Relaxed structures: Fm-3m Pt(111) on Pm-3m YMg(111)

4 cells of Pt(111) on 1 of YMg(111), with [01-1] along [10-1]; the film is strained by −3.4% and −3.4% in the plane and +4.7% along its normal. The learned potential PET-MAD placed the film on the substrate, for up to three pairs of terminations. DFT then relaxed up to 6 Å on each side of the interface, with the rest of the substrate held and the rest of the film rigid, and the same atoms of each slab alone.

The interface (Mg6Pt24Y6), relaxed in r2SCAN+rVV10:
36
Lattice="5.3775 0 0 -2.6887 4.657 0 0 0 40.32" pbc="T T F"
Mg 0.002 3.099 7.394
Y 2.69 1.545 8.436
Mg 2.691 4.65 9.189
Y 0 3.101 10.436
Mg 2.692 1.552 11.613
Y 0 0 12.618
Mg 0 3.105 13.715
Y 2.72 1.541 15.014
Mg -2.658 4.648 15.71
Y 0.052 3.088 17.082
Mg 2.75 1.535 18.86
Y -2.632 4.643 18.869
Pt 0.072 3.082 19.724
Pt 1.431 0.761 21.117
Pt 4.098 0.762 21.136
Pt 2.763 3.07 21.117
Pt 0.075 1.548 23.421
Pt -1.257 3.857 23.409
Pt 1.409 3.859 23.422
Pt 2.76 1.538 23.497
Pt 2.594 0.079 25.818
Pt 5.283 0.086 25.845
Pt 1.253 2.413 25.801
Pt 3.945 2.42 25.817
Pt 1.052 0.978 28.191
Pt 3.74 0.978 28.191
Pt -0.293 3.306 28.191
Pt 2.396 3.306 28.191
Pt -0.29 1.752 30.554
Pt 2.399 1.752 30.554
Pt -1.634 4.08 30.554
Pt 1.055 4.08 30.554
Pt 2.396 0.198 32.963
Pt 5.084 0.198 32.963
Pt 1.051 2.527 32.963
Pt 3.74 2.527 32.963

The strained slab of Fm-3m Pt(111) alone (Pt24), relaxed in r2SCAN+rVV10:
24
Lattice="5.3775 0 0 -2.6887 4.657 0 0 0 25.6" pbc="T T F"
Pt 0.056 0.027 6.849
Pt 2.745 0.027 6.847
Pt -1.288 2.356 6.848
Pt 1.401 2.356 6.847
Pt 1.754 1.006 9.245
Pt 4.443 1.006 9.246
Pt 0.41 3.334 9.245
Pt 3.098 3.334 9.246
Pt 0.976 2.108 11.623
Pt 3.665 2.108 11.624
Pt -0.368 4.436 11.623
Pt 2.321 4.436 11.624
Pt 1.479 0.845 14.014
Pt 4.167 0.845 14.014
Pt 0.134 3.174 14.014
Pt 2.823 3.174 14.014
Pt 0.137 1.619 16.377
Pt 2.826 1.619 16.377
Pt -1.207 3.948 16.377
Pt 1.482 3.948 16.377
Pt 0.134 0.066 18.786
Pt 2.823 0.066 18.786
Pt -1.21 2.394 18.786
Pt 1.478 2.394 18.786

The interface (Mg6Pt24Y6), relaxed in r2SCAN+rVV10:
36
Lattice="5.3775 0 0 -2.6887 4.657 0 0 0 40.32" pbc="T T F"
Y 2.685 4.651 7.382
Mg -0.001 3.101 8.354
Y 2.688 1.547 9.381
Mg 2.688 4.655 10.544
Y -0.004 3.103 11.633
Mg 2.689 1.552 12.709
Y 0 0 13.807
Mg -0.001 3.108 15.027
Y 2.695 1.552 15.832
Mg 0.01 0.001 17.207
Y 0.014 3.107 18.741
Mg 2.699 1.558 19.046
Pt -2.66 4.653 19.783
Pt -1.32 2.329 21.125
Pt 1.359 2.334 21.143
Pt 0.021 4.655 21.125
Pt 1.34 0.778 23.426
Pt 4.055 0.777 23.427
Pt 2.698 3.128 23.427
Pt 0.006 3.115 23.467
Pt -0.091 1.624 25.811
Pt 2.597 1.63 25.838
Pt -1.435 3.958 25.801
Pt 1.258 3.961 25.811
Pt 2.508 0.142 28.177
Pt 5.197 0.142 28.177
Pt 1.164 2.47 28.177
Pt 3.853 2.47 28.177
Pt 1.167 0.916 30.54
Pt 3.856 0.916 30.54
Pt -0.177 3.244 30.54
Pt 2.512 3.244 30.54
Pt -0.181 1.691 32.95
Pt 2.508 1.691 32.95
Pt -1.525 4.019 32.95
Pt 1.164 4.019 32.95
